Relaxed crystal structures

Sc5Tl4 (P63/mcm), relaxed in r2SCAN+rVV10:
{"group": "P6_3/mcm", "cell": {"a": 8.719, "c": 6.293}, "sites": [["Sc", "4d", "1/3", "2/3", 0], ["Sc", "6g", 0.2903, 0, 0.25], ["Tl", "2b", 0, 0, 0], ["Tl", "6g", 0.6243, 0, 0.25]]}

Sc4SiS2 (Cmcm), relaxed in r2SCAN+rVV10:
{"group": "Cmcm", "cell": {"a": 3.705, "b": 11.92, "c": 12.125}, "sites": [["Sc", "4a", 0, 0, 0], ["Sc", "4c", 0, 0.4466, 0.25], ["Sc", "8f", 0, 0.2727, 0.6237], ["Si", "4c", 0, 0.108, 0.25], ["S", "8f", 0, 0.3643, 0.0608]]}

Sc4SiS2 (R-3m), relaxed in r2SCAN+rVV10:
{"group": "R-3m", "cell": {"a": 3.645, "c": 36.097}, "sites": [["Si", "3a", 0, 0, 0], ["Sc", "6c", 0, 0, 0.3776], ["Sc", "6c", 0, 0, 0.1312], ["S", "6c", 0, 0, 0.2446]]}

Sc4Mg (I4/mmm), relaxed in r2SCAN+rVV10:
{"group": "I4/mmm", "cell": {"a": 3.307, "c": 22.37}, "sites": [["Sc", "4e", 0, 0, 0.1971], ["Sc", "4e", 0, 0, 0.4027], ["Mg", "2a", 0, 0, 0]]}

Sc4Mg (C2/m), relaxed in r2SCAN+rVV10:
{"group": "C2/m", "cell": {"a": 19.889, "b": 3.289, "c": 7.662, "beta": 104.27}, "sites": [["Mg", "4i", 0.1164, 0, 0.0171], ["Sc", "4i", 0.3143, 0, 0.6203], ["Sc", "4i", 0.5162, 0, 0.22], ["Sc", "4i", 0.7119, 0, 0.8159], ["Sc", "4i", 0.9173, 0, 0.4245]]}

Sc11Mg9Ni4 (Cmmm), relaxed in r2SCAN+rVV10:
{"group": "Cmmm", "cell": {"a": 14.067, "b": 21.049, "c": 3.322}, "sites": [["Sc", "2a", 0, 0, 0], ["Sc", "4g", 0.3139, 0, 0], ["Sc", "4i", 0, 0.1511, 0], ["Sc", "4i", 0, 0.3714, 0], ["Sc", "8p", 0.2451, 0.3342, 0], ["Mg", "2c", 0.5, 0, 0.5], ["Mg", "8q", 0.1068, 0.2565, 0.5], ["Mg", "8q", 0.1505, 0.0709, 0.5], ["Ni", "8q", 0.1461, 0.4001, 0.5]]}

ScTi2Co3 (P4/mmm), relaxed in r2SCAN+rVV10:
{"group": "P4/mmm", "cell": {"a": 3.015, "c": 9.187}, "sites": [["Sc", "1a", 0, 0, 0], ["Ti", "2g", 0, 0, 0.3372], ["Co", "1d", 0.5, 0.5, 0.5], ["Co", "2h", 0.5, 0.5, 0.1888]]}
